Relaxed structures: Li2MgCl2Br2

In Li2MgCl2Br2, every Li atom was replaced by Na or Ag. Each began in the structure of Li2MgCl2Br2, and the atoms and the lattice relaxed within its symmetry.

Li2MgCl2Br2 (Cmmm), relaxed in PBEsol (Quantum ESPRESSO):
{"group": "Cmmm", "cell": {"a": 7.324, "b": 10.77, "c": 3.703}, "sites": [["Br", "4g", 0.2448, 0, 0], ["Cl", "4j", 0, 0.2676, 0.5], ["Li", "4e", 0.25, 0.25, 0], ["Mg", "2c", 0, 0.5, 0.5]]}

Li2MgCl2Br2 (Cmmm), relaxed in LDA (VASP):
{"group": "Cmmm", "cell": {"a": 7.177, "b": 10.542, "c": 3.639}, "sites": [["Br", "4g", 0.2413, 0, 0], ["Cl", "4j", 0, 0.2651, 0.5], ["Li", "4e", 0.25, 0.25, 0], ["Mg", "2c", 0, 0.5, 0.5]]}

Li2MgCl2Br2 (Cmmm), relaxed in vdW-DF2 (VASP):
{"group": "Cmmm", "cell": {"a": 7.497, "b": 11.042, "c": 3.813}, "sites": [["Br", "4g", 0.2462, 0, 0], ["Cl", "4j", 0, 0.2688, 0.5], ["Li", "4e", 0.25, 0.25, 0], ["Mg", "2c", 0, 0.5, 0.5]]}

Li2MgCl2Br2 (Cmmm), relaxed in HSE06 (VASP):
{"group": "Cmmm", "cell": {"a": 7.421, "b": 10.89, "c": 3.742}, "sites": [["Br", "4g", 0.2492, 0, 0], ["Cl", "4j", 0, 0.2699, 0.5], ["Li", "4e", 0.25, 0.25, 0], ["Mg", "2c", 0, 0.5, 0.5]]}

Na2MgCl2Br2 (Cmmm), relaxed in vdW-DF2 (VASP):
{"group": "Cmmm", "cell": {"a": 7.885, "b": 11.86, "c": 3.966}, "sites": [["Br", "4g", 0.2426, 0.5, 0], ["Cl", "4j", 0, 0.2838, 0.5], ["Mg", "2c", 0, 0.5, 0.5], ["Na", "4e", 0.25, 0.25, 0]]}

Na2MgCl2Br2 (Cmmm), relaxed in r2SCAN (GPAW):
{"group": "Cmmm", "cell": {"a": 7.872, "b": 11.709, "c": 3.895}, "sites": [["Br", "4g", 0.2376, 0.5, 0], ["Cl", "4j", 0, 0.2845, 0.5], ["Mg", "2c", 0, 0.5, 0.5], ["Na", "4e", 0.25, 0.25, 0]]}

Ag2MgCl2Br2 (Cmmm), relaxed in LDA (VASP):
{"group": "Cmmm", "cell": {"a": 7.522, "b": 10.962, "c": 3.797}, "sites": [["Ag", "4e", 0.25, 0.25, 0], ["Br", "4g", 0.2478, 0.5, 0], ["Cl", "4j", 0, 0.2739, 0.5], ["Mg", "2c", 0, 0.5, 0.5]]}

Ag2MgCl2Br2 (Cmmm), relaxed in vdW-DF2 (VASP):
{"group": "Cmmm", "cell": {"a": 8.064, "b": 11.738, "c": 4.041}, "sites": [["Ag", "4e", 0.25, 0.25, 0], ["Br", "4g", 0.2392, 0.5, 0], ["Cl", "4j", 0, 0.2845, 0.5], ["Mg", "2c", 0, 0.5, 0.5]]}

Ag2MgCl2Br2 (Cmmm), relaxed in r2SCAN (GPAW):
{"group": "Cmmm", "cell": {"a": 7.845, "b": 11.349, "c": 3.897}, "sites": [["Ag", "4e", 0.25, 0.25, 0], ["Br", "4g", 0.2399, 0.5, 0], ["Cl", "4j", 0, 0.2789, 0.5], ["Mg", "2c", 0, 0.5, 0.5]]}

Ag2MgCl2Br2 (Cmmm), relaxed in HSE06 (VASP):
{"group": "Cmmm", "cell": {"a": 8.01, "b": 11.369, "c": 3.909}, "sites": [["Ag", "4e", 0.25, 0.25, 0], ["Br", "4g", 0.2335, 0.5, 0], ["Cl", "4j", 0, 0.2808, 0.5], ["Mg", "2c", 0, 0.5, 0.5]]}
